Relaxed surfaces of TiNiRh2 (P4/mmm)

Miller indices refer to the conventional cell with roughly a = 3.9 Å, c = 3.6 Å. A slab's termination, or an adsorbate's site, needn't be the most stable one. Unless it was free, the lattice is the bulk crystal's, which may come from another functional.

A (001) slab (4 Ni, 8 Rh and 4 Ti atoms), relaxed in RPBE with the first 8 atoms held:
16
Lattice="3.879 0 0 0 3.879 0 0 0 27.5013" pbc="T T F"
Rh 1.94 0 11.008
Rh 0 1.94 11.008
Ti 0 0 12.836
Ni 1.94 1.94 12.836
Rh 1.94 0 14.665
Rh 0 1.94 14.665
Ti 0 0 16.494
Ni 1.94 1.94 16.494
Rh 1.94 0 7.418
Rh 0 1.94 7.418
Ti 0 0 9.108
Ni 1.94 1.94 9.181
Rh 1.94 0 18.387
Rh 0 1.94 18.387
Ti 0 0 20.024
Ni 1.94 1.94 20.098

A (001) slab with H added as an adsorbate (1 H, 8 Ni, 16 Rh and 8 Ti atoms), relaxed in RPBE with the first 24 atoms held:
33
Lattice="3.879 3.879 0 -3.879 3.879 0 0 0 27.5013" pbc="T T F"
Rh 0 1.94 6.168
Rh -1.94 3.879 6.168
Rh 1.94 3.879 6.168
Rh 0 5.819 6.168
Ti 0 0 7.858
Ni -1.94 1.94 7.931
Ni 1.94 1.94 7.931
Ti 0 3.879 7.858
Rh 0 1.94 9.758
Rh -1.94 3.879 9.758
Rh 1.94 3.879 9.758
Rh 0 5.819 9.758
Ti 0 0 11.586
Ni -1.94 1.94 11.586
Ni 1.94 1.94 11.586
Ti 0 3.879 11.586
Rh 0 1.94 13.415
Rh -1.94 3.879 13.415
Rh 1.94 3.879 13.415
Rh 0 5.819 13.415
Ti 0 0 15.244
Ni -1.94 1.94 15.244
Ni 1.94 1.94 15.244
Ti 0 3.879 15.244
Rh 0.01 1.94 17.084
Rh -1.931 3.877 17.136
Rh 1.948 3.882 17.136
Rh 0.03 5.819 17.166
Ti -0.036 0.091 18.811
Ti -0.036 3.788 18.811
Ni -1.918 5.819 18.812
Ni -1.921 1.94 18.885
H -0.713 1.94 19.923

A (001) slab with H added as an adsorbate (1 H, 8 Ni, 16 Rh and 8 Ti atoms), relaxed in RPBE with the first 24 atoms held:
33
Lattice="3.879 3.879 0 -3.879 3.879 0 0 0 27.5013" pbc="T T F"
Rh 0 1.94 6.168
Rh -1.94 3.879 6.168
Rh 1.94 3.879 6.168
Rh 0 5.819 6.168
Ti 0 0 7.858
Ni -1.94 1.94 7.931
Ni 1.94 1.94 7.931
Ti 0 3.879 7.858
Rh 0 1.94 9.758
Rh -1.94 3.879 9.758
Rh 1.94 3.879 9.758
Rh 0 5.819 9.758
Ti 0 0 11.586
Ni -1.94 1.94 11.586
Ni 1.94 1.94 11.586
Ti 0 3.879 11.586
Rh 0 1.94 13.415
Rh -1.94 3.879 13.415
Rh 1.94 3.879 13.415
Rh 0 5.819 13.415
Ti 0 0 15.244
Ni -1.94 1.94 15.244
Ni 1.94 1.94 15.244
Ti 0 3.879 15.244
Rh 0.027 1.949 17.145
Rh -1.93 3.906 17.145
Rh 1.95 3.887 17.115
Rh 0.008 5.829 17.115
Ni -1.919 1.96 18.79
Ti 3.809 3.809 18.829
Ti 0.012 3.891 18.788
Ni 1.958 1.958 18.902
H 2.669 2.669 20.111
